Relaxed structures from a DFT study of the reaction N-SiH2(NHtBu)* + NH3 → N-SiH2(NH2)* + tBuNH2 (co-reactant's ligand exchange; following N-H* + SiH2(NHtBu)2 → N-SiH2(NHtBu)* + tBuNH2; the grafted Si is bonded to one NH of the surface) on β-Si3N4(0001) with 6.0 NH2 and 6.0 NH per nm²

They can include metastable forms and reference structures, such as a clean host or a free molecule. Learned potentials proposed many of the starting structures, and made any amorphous part.

A slab (H48N70Si46), relaxed in r2SCAN+rVV10 with the first 60 atoms held:
164
Lattice="13.1581 0 0 -6.5791 11.3953 0 0 0 27.5" pbc="T T F"
H 10.907 0.976 6
H 6.859 1.361 6
H 1.971 1.461 6
H 4.328 4.775 6
H 0.28 5.159 6
H 8.55 5.26 6
H -2.251 8.573 6
H 6.859 8.958 6
H 1.971 9.058 6
H 4.546 1.866 6.36
H -0.657 2.727 6.36
H 9.268 3.005 6.359
H -2.033 5.664 6.36
H 5.922 6.525 6.36
H 2.69 6.803 6.359
H 4.546 9.463 6.36
H -0.657 10.323 6.36
H -3.89 10.602 6.359
N 8.772 0 7.197
Si 10.487 0.212 7.197
Si 7.731 1.378 7.197
Si 1.52 2.207 7.197
N -0.203 2.392 7.197
N 4.609 2.426 7.197
N 8.752 2.779 7.197
N 2.193 3.798 7.197
Si 3.908 4.011 7.197
Si 1.152 5.177 7.197
Si 8.099 6.006 7.197
N -1.97 6.225 7.197
N 6.376 6.19 7.197
N 2.173 6.577 7.197
N -4.386 7.597 7.197
Si -2.672 7.809 7.197
Si 7.731 8.975 7.197
Si 1.52 9.804 7.197
N -0.203 9.989 7.197
N 4.609 10.023 7.197
N -4.406 10.375 7.197
N 4.386 0 8.649
N 10.985 1.02 8.649
N 1.97 1.372 8.649
N 6.782 1.406 8.649
Si 5.059 1.591 8.649
Si -1.152 2.42 8.649
Si 9.251 3.586 8.649
N -2.193 3.798 8.649
N 4.406 4.818 8.649
N 0.203 5.205 8.649
N 8.549 5.171 8.649
Si -1.52 5.39 8.649
Si 5.427 6.218 8.649
Si 2.672 7.384 8.649
N 4.386 7.597 8.649
N -2.173 8.617 8.649
N 1.97 8.969 8.649
N 6.782 9.003 8.649
Si 5.059 9.188 8.649
Si -1.152 10.017 8.649
Si -3.908 11.183 8.649
N 8.772 0 10.133
Si 10.493 0.201 10.103
Si 7.737 1.391 10.103
Si 1.506 2.208 10.102
N -0.219 2.393 10.095
N 4.617 2.413 10.095
N 8.76 2.792 10.095
N 2.194 3.799 10.131
Si 3.915 3.999 10.102
Si 1.159 5.188 10.102
Si 8.086 6.006 10.102
N -1.961 6.212 10.095
N 6.361 6.189 10.094
N 2.183 6.59 10.094
N -4.387 7.597 10.13
Si -2.666 7.798 10.103
Si 7.737 8.987 10.102
Si 1.506 9.804 10.101
N -0.218 9.989 10.093
N 4.616 10.009 10.096
N -4.401 10.39 10.094
N 4.382 0.001 11.645
N 10.992 1.002 11.557
N 1.951 1.377 11.556
N 6.793 1.422 11.56
Si 5.073 1.586 11.556
Si -1.163 2.41 11.557
Si 9.249 3.604 11.556
N -2.19 3.801 11.648
N 4.415 4.798 11.558
N 0.218 5.222 11.558
N 8.533 5.176 11.556
Si -1.502 5.389 11.558
Si 5.42 6.205 11.557
Si 2.671 7.399 11.554
N 4.389 7.595 11.649
N -2.171 8.602 11.555
N 1.953 8.971 11.556
N 6.794 9.018 11.557
Si 5.075 9.183 11.557
Si -1.167 10.006 11.551
Si -3.915 11.199 11.555
N -0.156 2.425 12.938
N 4.563 2.445 12.943
N 8.762 2.723 12.936
N 6.427 6.219 12.938
N -2.01 6.258 12.939
N 2.19 6.516 12.94
N -0.156 10.024 12.923
N 4.557 10.049 12.938
N -4.408 10.325 12.939
Si 10.479 0.23 13.024
Si 7.726 1.366 13.018
Si 1.537 2.209 13.02
Si 3.901 4.02 13.02
Si 1.147 5.159 13.02
Si 8.123 6.01 13.02
Si -2.675 7.831 13.027
Si 7.724 8.961 13.019
Si 1.535 9.813 13.014
N 8.772 0.002 13.184
N 2.196 3.797 13.183
N -4.383 7.601 13.181
H 4.131 1.814 13.619
H 9.522 2.672 13.615
H -0.498 3.099 13.623
H -2.415 5.627 13.629
H 2.97 6.429 13.595
H 6.086 6.897 13.619
H 4.178 9.417 13.64
H -3.648 10.278 13.617
H -0.532 10.638 13.64
H 1.798 7.955 14.318
N 10.917 1.133 14.428
N 2.099 1.377 14.427
N 4.34 4.93 14.422
N 0.15 5.099 14.43
N 8.685 5.176 14.424
N -2.257 8.73 14.439
N 2 8.948 14.436
N 6.723 8.89 14.428
N 6.748 1.334 14.457
H 6.064 2.081 14.512
H 1.786 0.427 14.562
H 11.896 1.344 14.554
H 8.381 4.223 14.556
H 5.318 5.142 14.557
H -0.504 5.857 14.567
H 6.076 9.65 14.583
H -1.292 8.904 14.685
H 10.503 0.775 15.279
H 7.333 1.343 15.286
H 2.032 1.913 15.281
H 3.902 4.625 15.28
H 0.653 4.895 15.283
H 8.638 5.705 15.283
H -2.78 8.464 15.261
H 7.214 8.648 15.277
H -0.182 10.837 15.913
Si 1.816 9.534 16.033
H 2.801 10.638 16.232
N 0.201 10.028 16.389
H 2.124 8.454 17.005
H -0.116 10 17.346

A slab (H48N70Si46), relaxed in r2SCAN+rVV10 with the first 60 atoms held:
164
Lattice="13.1581 0 0 -6.5791 11.3953 0 0 0 27.5" pbc="T T F"
H 10.907 0.976 6
H 6.859 1.361 6
H 1.971 1.461 6
H 4.328 4.775 6
H 0.28 5.159 6
H 8.55 5.26 6
H -2.251 8.573 6
H 6.859 8.958 6
H 1.971 9.058 6
H 4.546 1.866 6.36
H -0.657 2.727 6.36
H 9.268 3.005 6.359
H -2.033 5.664 6.36
H 5.922 6.525 6.36
H 2.69 6.803 6.359
H 4.546 9.463 6.36
H -0.657 10.323 6.36
H -3.89 10.602 6.359
N 8.772 0 7.197
Si 10.487 0.212 7.197
Si 7.731 1.378 7.197
Si 1.52 2.207 7.197
N -0.203 2.392 7.197
N 4.609 2.426 7.197
N 8.752 2.779 7.197
N 2.193 3.798 7.197
Si 3.908 4.011 7.197
Si 1.152 5.177 7.197
Si 8.099 6.006 7.197
N -1.97 6.225 7.197
N 6.376 6.19 7.197
N 2.173 6.577 7.197
N -4.386 7.597 7.197
Si -2.672 7.809 7.197
Si 7.731 8.975 7.197
Si 1.52 9.804 7.197
N -0.203 9.989 7.197
N 4.609 10.023 7.197
N -4.406 10.375 7.197
N 4.386 0 8.649
N 10.985 1.02 8.649
N 1.97 1.372 8.649
N 6.782 1.406 8.649
Si 5.059 1.591 8.649
Si -1.152 2.42 8.649
Si 9.251 3.586 8.649
N -2.193 3.798 8.649
N 4.406 4.818 8.649
N 0.203 5.205 8.649
N 8.549 5.171 8.649
Si -1.52 5.39 8.649
Si 5.427 6.218 8.649
Si 2.672 7.384 8.649
N 4.386 7.597 8.649
N -2.173 8.617 8.649
N 1.97 8.969 8.649
N 6.782 9.003 8.649
Si 5.059 9.188 8.649
Si -1.152 10.017 8.649
Si -3.908 11.183 8.649
Si 10.492 0.201 10.102
Si 7.738 1.389 10.103
Si 1.506 2.208 10.102
N -0.219 2.393 10.095
N 4.617 2.413 10.095
N 8.76 2.792 10.095
N 2.193 3.799 10.131
Si 3.914 3.998 10.102
Si 1.159 5.189 10.102
Si 8.085 6.006 10.103
N -1.962 6.212 10.095
N 6.36 6.191 10.095
N 2.182 6.591 10.094
N -4.386 7.597 10.131
Si -2.665 7.798 10.103
Si 7.739 8.986 10.101
Si 1.505 9.802 10.105
N -0.22 9.988 10.094
N 4.616 10.01 10.094
N -4.4 10.389 10.095
N 2.193 11.393 10.13
N 4.383 0.002 11.645
N 10.992 1.002 11.555
N 1.951 1.377 11.556
N 6.796 1.42 11.556
Si 5.078 1.587 11.556
Si -1.163 2.409 11.557
Si 9.245 3.601 11.558
N -2.193 3.798 11.65
N 4.412 4.799 11.556
N 0.216 5.221 11.557
N 8.531 5.176 11.558
Si -1.505 5.386 11.557
Si 5.416 6.205 11.556
Si 2.667 7.4 11.554
N -2.171 8.601 11.557
N 1.945 8.97 11.565
N 6.795 9.015 11.556
Si 5.076 9.184 11.551
Si -1.166 10.008 11.554
Si -3.913 11.2 11.555
N 4.387 7.597 11.651
N -0.155 2.421 12.938
N 4.572 2.451 12.94
N 8.75 2.726 12.939
N 6.424 6.222 12.936
N -2.02 6.252 12.937
N 2.194 6.507 12.938
N -0.164 10.027 12.933
N 4.564 10.053 12.932
N -4.404 10.322 12.938
Si 10.475 0.233 13.02
Si 7.721 1.362 13.023
Si 1.539 2.207 13.022
Si 3.902 4.019 13.021
Si 1.145 5.154 13.019
Si 8.118 6.007 13.022
Si -2.68 7.826 13.022
Si 7.725 8.96 13.016
Si 1.526 9.816 13.029
N 8.773 0 13.173
N 2.197 3.795 13.183
N -4.388 7.599 13.19
H 4.169 1.819 13.631
H 9.502 2.685 13.626
H -0.499 3.09 13.626
H -2.429 5.619 13.624
H 2.98 6.409 13.584
H 6.07 6.877 13.631
H 4.178 9.41 13.616
H -3.646 10.276 13.618
H -0.513 10.69 13.624
H 1.83 7.923 14.257
N 10.914 1.126 14.428
N 6.736 1.279 14.437
N 2.101 1.377 14.429
N 4.338 4.933 14.418
N 0.146 5.098 14.426
N 8.675 5.176 14.43
N -2.237 8.725 14.43
N 1.977 8.92 14.43
N 6.721 8.93 14.44
H 1.793 0.427 14.57
H 11.891 1.336 14.569
H 6.086 2.029 14.618
H 8.366 4.225 14.57
H 5.314 5.132 14.578
H -0.516 5.852 14.551
H -1.256 8.92 14.568
H 6.141 9.754 14.552
H 10.47 0.803 15.277
H 7.229 0.996 15.273
H 2.052 1.915 15.282
H 3.858 4.693 15.273
H 0.647 4.908 15.283
H 8.63 5.712 15.285
H -2.668 8.399 15.284
H 7.27 8.777 15.278
H 4.683 8.443 15.757
Si 2.442 9.295 16.025
H 2.504 10.785 16.116
N 3.895 8.463 16.391
H 1.479 8.851 17.072
H 4.183 8.304 17.343

A slab (H48N70Si46), relaxed in r2SCAN+rVV10 with the first 60 atoms held:
164
Lattice="13.1581 0 0 -6.5791 11.3953 0 0 0 27.5" pbc="T T F"
H 10.907 0.976 6
H 6.859 1.361 6
H 1.971 1.461 6
H 4.328 4.775 6
H 0.28 5.159 6
H 8.55 5.26 6
H -2.251 8.573 6
H 6.859 8.958 6
H 1.971 9.058 6
H 4.546 1.866 6.36
H -0.657 2.727 6.36
H 9.268 3.005 6.359
H -2.033 5.664 6.36
H 5.922 6.525 6.36
H 2.69 6.803 6.359
H 4.546 9.463 6.36
H -0.657 10.323 6.36
H -3.89 10.602 6.359
N 8.772 0 7.197
Si 10.487 0.212 7.197
Si 7.731 1.378 7.197
Si 1.52 2.207 7.197
N -0.203 2.392 7.197
N 4.609 2.426 7.197
N 8.752 2.779 7.197
N 2.193 3.798 7.197
Si 3.908 4.011 7.197
Si 1.152 5.177 7.197
Si 8.099 6.006 7.197
N -1.97 6.225 7.197
N 6.376 6.19 7.197
N 2.173 6.577 7.197
N -4.386 7.597 7.197
Si -2.672 7.809 7.197
Si 7.731 8.975 7.197
Si 1.52 9.804 7.197
N -0.203 9.989 7.197
N 4.609 10.023 7.197
N -4.406 10.375 7.197
N 4.386 0 8.649
N 10.985 1.02 8.649
N 1.97 1.372 8.649
N 6.782 1.406 8.649
Si 5.059 1.591 8.649
Si -1.152 2.42 8.649
Si 9.251 3.586 8.649
N -2.193 3.798 8.649
N 4.406 4.818 8.649
N 0.203 5.205 8.649
N 8.549 5.171 8.649
Si -1.52 5.39 8.649
Si 5.427 6.218 8.649
Si 2.672 7.384 8.649
N 4.386 7.597 8.649
N -2.173 8.617 8.649
N 1.97 8.969 8.649
N 6.782 9.003 8.649
Si 5.059 9.188 8.649
Si -1.152 10.017 8.649
Si -3.908 11.183 8.649
Si 10.492 0.201 10.102
Si 7.738 1.39 10.103
Si 1.505 2.208 10.102
N -0.219 2.392 10.095
N 4.618 2.414 10.095
N 8.76 2.792 10.094
N 2.192 3.799 10.132
Si 3.914 3.998 10.102
Si 1.158 5.189 10.102
Si 8.085 6.006 10.102
N -1.962 6.212 10.095
N 6.36 6.191 10.095
N 2.182 6.59 10.095
N -4.386 7.597 10.131
Si -2.665 7.797 10.102
Si 7.738 8.987 10.102
Si 1.505 9.803 10.104
N -0.219 9.987 10.094
N 4.616 10.01 10.095
N -4.399 10.389 10.095
N 2.193 11.393 10.132
N 4.384 0.003 11.646
N 10.988 1.003 11.555
N 1.952 1.377 11.556
N 6.798 1.418 11.556
Si 5.08 1.588 11.557
Si -1.164 2.408 11.557
Si 9.244 3.6 11.558
N 10.964 3.798 11.65
N 4.41 4.802 11.556
N 0.215 5.222 11.557
N 8.531 5.176 11.557
Si -1.506 5.385 11.556
Si 5.417 6.206 11.556
Si 2.669 7.4 11.555
N -2.17 8.601 11.556
N 1.945 8.969 11.563
N 6.796 9.016 11.557
Si 5.077 9.186 11.555
Si -1.167 10.008 11.553
Si -3.912 11.2 11.556
N 4.387 7.599 11.652
N -0.155 2.423 12.935
N 4.57 2.455 12.937
N 8.745 2.727 12.939
N 6.422 6.219 12.938
N -2.021 6.251 12.937
N 2.192 6.511 12.941
N -0.164 10.027 12.933
N 4.564 10.057 12.935
N -4.405 10.323 12.938
Si 10.473 0.235 13.022
Si 7.716 1.365 13.031
Si 1.539 2.208 13.02
Si 3.901 4.021 13.018
Si 1.144 5.155 13.018
Si 8.117 6.007 13.021
Si -2.683 7.825 13.018
Si 7.723 8.961 13.02
Si 1.527 9.816 13.021
N 8.772 -0.001 13.184
N 2.196 3.797 13.183
N -4.387 7.598 13.187
H 4.181 1.823 13.634
H 9.496 2.688 13.628
H -0.499 3.092 13.623
H -2.437 5.618 13.619
H 2.98 6.406 13.583
H 6.08 6.893 13.621
H 4.215 9.42 13.644
H -3.651 10.284 13.624
H -0.505 10.71 13.609
H 1.837 7.925 14.291
N 10.91 1.147 14.42
N 6.734 1.276 14.435
N 2.096 1.377 14.43
N 4.333 4.935 14.421
N 0.144 5.098 14.426
N 8.676 5.176 14.429
N -2.229 8.723 14.427
N 1.967 8.926 14.436
N 6.722 8.897 14.431
H -0.523 5.846 14.549
H -1.242 8.912 14.536
H 1.777 0.428 14.564
H 11.89 1.347 14.561
H 8.364 4.226 14.569
H 5.313 5.135 14.564
H 6.091 9.669 14.591
H 6.091 2.018 14.657
H 7.151 0.835 15.246
H 10.47 0.828 15.272
H 2.024 1.914 15.283
H 3.888 4.632 15.276
H 0.646 4.909 15.283
H 8.62 5.714 15.283
H -2.637 8.373 15.284
H 7.219 8.655 15.277
Si 2.329 9.402 16.026
H 3.616 10.141 16.175
N 1.16 10.517 16.648
H 0.192 10.225 16.68
H 2.451 8.137 16.808
H 1.39 11.013 17.498

A slab (H48N70Si46), relaxed in r2SCAN+rVV10 with the first 60 atoms held:
164
Lattice="13.1581 0 0 -6.5791 11.3953 0 0 0 27.5" pbc="T T F"
H 10.907 0.976 6
H 6.859 1.361 6
H 1.971 1.461 6
H 4.328 4.775 6
H 0.28 5.159 6
H 8.55 5.26 6
H -2.251 8.573 6
H 6.859 8.958 6
H 1.971 9.058 6
H 4.546 1.866 6.36
H -0.657 2.727 6.36
H 9.268 3.005 6.359
H -2.033 5.664 6.36
H 5.922 6.525 6.36
H 2.69 6.803 6.359
H 4.546 9.463 6.36
H -0.657 10.323 6.36
H -3.89 10.602 6.359
N 8.772 0 7.197
Si 10.487 0.212 7.197
Si 7.731 1.378 7.197
Si 1.52 2.207 7.197
N -0.203 2.392 7.197
N 4.609 2.426 7.197
N 8.752 2.779 7.197
N 2.193 3.798 7.197
Si 3.908 4.011 7.197
Si 1.152 5.177 7.197
Si 8.099 6.006 7.197
N -1.97 6.225 7.197
N 6.376 6.19 7.197
N 2.173 6.577 7.197
N -4.386 7.597 7.197
Si -2.672 7.809 7.197
Si 7.731 8.975 7.197
Si 1.52 9.804 7.197
N -0.203 9.989 7.197
N 4.609 10.023 7.197
N -4.406 10.375 7.197
N 4.386 0 8.649
N 10.985 1.02 8.649
N 1.97 1.372 8.649
N 6.782 1.406 8.649
Si 5.059 1.591 8.649
Si -1.152 2.42 8.649
Si 9.251 3.586 8.649
N -2.193 3.798 8.649
N 4.406 4.818 8.649
N 0.203 5.205 8.649
N 8.549 5.171 8.649
Si -1.52 5.39 8.649
Si 5.427 6.218 8.649
Si 2.672 7.384 8.649
N 4.386 7.597 8.649
N -2.173 8.617 8.649
N 1.97 8.969 8.649
N 6.782 9.003 8.649
Si 5.059 9.188 8.649
Si -1.152 10.017 8.649
Si -3.908 11.183 8.649
N 8.772 0 10.132
Si 10.493 0.201 10.103
Si 7.738 1.39 10.103
Si 1.506 2.209 10.102
N -0.219 2.393 10.095
N 4.617 2.413 10.095
N 8.76 2.792 10.095
N 2.193 3.799 10.131
Si 3.914 3.999 10.102
Si 1.159 5.189 10.102
Si 8.086 6.006 10.102
N -1.961 6.212 10.095
N 6.361 6.189 10.094
N 2.183 6.59 10.095
N -4.387 7.597 10.13
Si -2.666 7.798 10.102
Si 7.737 8.987 10.102
Si 1.506 9.804 10.102
N -0.219 9.989 10.093
N 4.616 10.009 10.096
N -4.4 10.389 10.094
N 4.382 0.001 11.645
N 10.992 1.002 11.557
N 1.951 1.378 11.556
N 6.793 1.422 11.559
Si 5.073 1.587 11.556
Si -1.163 2.409 11.557
Si 9.249 3.603 11.556
N -2.191 3.8 11.648
N 4.415 4.798 11.558
N 0.218 5.223 11.558
N 8.533 5.176 11.556
Si -1.503 5.388 11.557
Si 5.419 6.205 11.557
Si 2.671 7.398 11.555
N 4.389 7.595 11.649
N -2.17 8.602 11.555
N 1.951 8.97 11.558
N 6.794 9.017 11.557
Si 5.075 9.183 11.557
Si -1.166 10.008 11.551
Si -3.915 11.2 11.555
N -0.156 2.424 12.937
N 4.564 2.446 12.943
N 8.76 2.725 12.937
N 6.425 6.219 12.938
N -2.015 6.255 12.938
N 2.191 6.516 12.942
N -0.158 10.028 12.926
N 4.557 10.049 12.938
N -4.407 10.324 12.938
Si 10.477 0.231 13.023
Si 7.726 1.367 13.019
Si 1.537 2.209 13.02
Si 3.901 4.02 13.02
Si 1.147 5.159 13.021
Si 8.12 6.009 13.02
Si -2.68 7.828 13.02
Si 7.723 8.961 13.021
Si 1.535 9.812 13.017
N 8.771 0.003 13.177
N 2.197 3.797 13.183
N -4.385 7.6 13.184
H 4.136 1.814 13.62
H 9.519 2.674 13.616
H -0.498 3.097 13.622
H -2.429 5.623 13.623
H 2.971 6.426 13.595
H 6.085 6.897 13.62
H 4.176 9.418 13.64
H -3.652 10.284 13.621
H -0.515 10.67 13.63
H 1.826 7.958 14.334
N 10.914 1.134 14.426
N 2.099 1.377 14.428
N 4.34 4.929 14.423
N 0.147 5.097 14.428
N 8.684 5.178 14.426
N -2.24 8.729 14.428
N 6.722 8.892 14.429
N 1.998 8.957 14.445
N 6.748 1.323 14.456
H 6.069 2.07 14.532
H 1.779 0.429 14.565
H 11.893 1.344 14.556
H 8.381 4.224 14.56
H 5.318 5.14 14.558
H -0.517 5.847 14.557
H -1.261 8.914 14.595
H 6.072 9.649 14.58
H 10.492 0.79 15.278
H 7.325 1.294 15.29
H 2.038 1.914 15.281
H 3.905 4.619 15.281
H 0.644 4.895 15.284
H 8.626 5.71 15.283
H -2.702 8.419 15.273
H 7.213 8.655 15.28
Si 1.797 9.561 16.042
H -0.243 10.825 16.035
H 2.705 10.725 16.201
N 0.238 10.091 16.537
H -0.416 9.435 16.935
H 2.165 8.477 16.988
